Relaxed structures from a DFT study of Mo(CO)6 adsorbed on Mo(110) precovered with 9.1 CO per nm²

They can include metastable forms and reference structures, such as a clean host or a free molecule. Learned potentials proposed many of the starting structures, and made any amorphous part.

A slab (C22Mo101O22), relaxed in rev-vdW-DF2 with the first 50 atoms held:
145
Lattice="13.6343 0 0 -4.5448 12.8545 0 0 0 27.5" pbc="T T F"
Mo 0 0 6
Mo 2.727 0 6
Mo 5.454 0 6
Mo 8.181 0 6
Mo 10.907 0 6
Mo -0.909 2.571 6
Mo 1.818 2.571 6
Mo 4.545 2.571 6
Mo 7.272 2.571 6
Mo 9.998 2.571 6
Mo -1.818 5.142 6
Mo 0.909 5.142 6
Mo 3.636 5.142 6
Mo 6.363 5.142 6
Mo 9.089 5.142 6
Mo -2.727 7.713 6
Mo 0 7.713 6
Mo 2.727 7.713 6
Mo 5.454 7.713 6
Mo 8.181 7.713 6
Mo -3.636 10.284 6
Mo -0.909 10.284 6
Mo 1.818 10.284 6
Mo 4.545 10.284 6
Mo 7.272 10.284 6
Mo 0.909 1.286 8.226
Mo 3.636 1.286 8.226
Mo 6.363 1.286 8.226
Mo 9.089 1.286 8.226
Mo 11.816 1.286 8.226
Mo 0 3.856 8.226
Mo 2.727 3.856 8.226
Mo 5.454 3.856 8.226
Mo 8.181 3.856 8.226
Mo 10.907 3.856 8.226
Mo -0.909 6.427 8.226
Mo 1.818 6.427 8.226
Mo 4.545 6.427 8.226
Mo 7.272 6.427 8.226
Mo 9.999 6.427 8.226
Mo -1.818 8.998 8.226
Mo 0.909 8.998 8.226
Mo 3.636 8.998 8.226
Mo 6.363 8.998 8.226
Mo 9.089 8.998 8.226
Mo -2.727 11.569 8.226
Mo 0 11.569 8.226
Mo 2.727 11.569 8.226
Mo 5.454 11.569 8.226
Mo 8.181 11.569 8.226
Mo 5.447 0.01 10.435
Mo 8.159 0.01 10.448
Mo 7.28 2.57 10.44
Mo -1.814 5.14 10.431
Mo 3.646 5.117 10.435
Mo 0.928 5.174 10.432
Mo 6.387 5.159 10.433
Mo -2.721 7.7 10.438
Mo -0.016 7.735 10.425
Mo 5.437 7.688 10.401
Mo -0.911 10.282 10.436
Mo 1.804 10.299 10.439
Mo 7.291 10.318 10.41
Mo -1.806 12.839 10.434
Mo 0.018 0.023 10.474
Mo 1.817 2.556 10.472
Mo 4.551 2.568 10.464
Mo 10 2.569 10.453
Mo 12.708 2.587 10.454
Mo 9.112 5.128 10.451
Mo 2.723 7.723 10.473
Mo 8.175 7.722 10.51
Mo 4.549 10.275 10.505
Mo 9.995 10.262 10.453
Mo 6.349 12.849 10.457
Mo 0.936 1.282 12.599
Mo -0.912 6.428 12.631
Mo 1.789 6.418 12.589
Mo 4.556 6.414 12.594
Mo 7.256 6.406 12.581
Mo 3.62 8.999 12.587
Mo 9.096 8.982 12.594
Mo 5.439 11.558 12.594
Mo 8.181 11.553 12.614
Mo 3.623 1.26 12.651
Mo 6.38 1.291 12.706
Mo 9.085 1.273 12.689
Mo 11.798 1.274 12.652
Mo -0.022 3.812 12.671
Mo 5.414 3.794 12.687
Mo 2.701 3.917 12.703
Mo 8.163 3.857 12.68
Mo 10.889 3.859 12.713
Mo 10.02 6.414 12.702
Mo -1.818 9.012 12.686
Mo 0.889 8.989 12.688
Mo -2.701 11.585 12.688
Mo -0.013 11.571 12.672
Mo 2.693 11.574 12.69
Mo 6.359 9 12.821
C -0.799 2.638 14.084
C 4.485 2.716 14.104
C 5.433 7.773 14.103
C 7.228 10.241 14.136
C 9.864 0.592 14.441
C 7.279 4.447 14.413
C 1.849 4.555 14.437
C 9.126 7.09 14.389
C 1.669 8.256 14.412
C 3.505 10.841 14.395
C -2.496 9.551 14.533
C -3.1 12.497 14.459
C 6.956 0.872 14.614
C 10.236 4.199 14.613
C -1.172 6.564 14.661
C 0.313 11.225 14.666
O 12.473 1.725 14.83
O 3.878 1.925 14.836
O 4.869 7.037 14.902
O 7.756 10.988 14.939
O 1.299 0.066 15.533
O 10.121 0.264 15.529
O 6.998 4.738 15.511
O 1.524 4.831 15.524
O 8.763 7.347 15.472
O 2.011 7.953 15.489
O 3.822 10.543 15.482
O -2.779 9.667 15.656
O 7.091 0.75 15.76
O 10.049 4.288 15.754
O -1.264 6.616 15.811
O 0.43 11.094 15.809
O 4.243 4.613 16.728
O 6.299 8.928 16.889
C 4.616 5.387 17.494
C 5.916 8.107 17.6
O 8.159 5.316 18.742
C 7.125 5.808 18.836
Mo 5.266 6.693 18.942
C 3.406 7.584 18.929
O 2.371 8.081 18.892
C 4.65 5.333 20.362
C 5.892 7.928 20.468
O 4.312 4.583 21.163
O 6.237 8.606 21.329
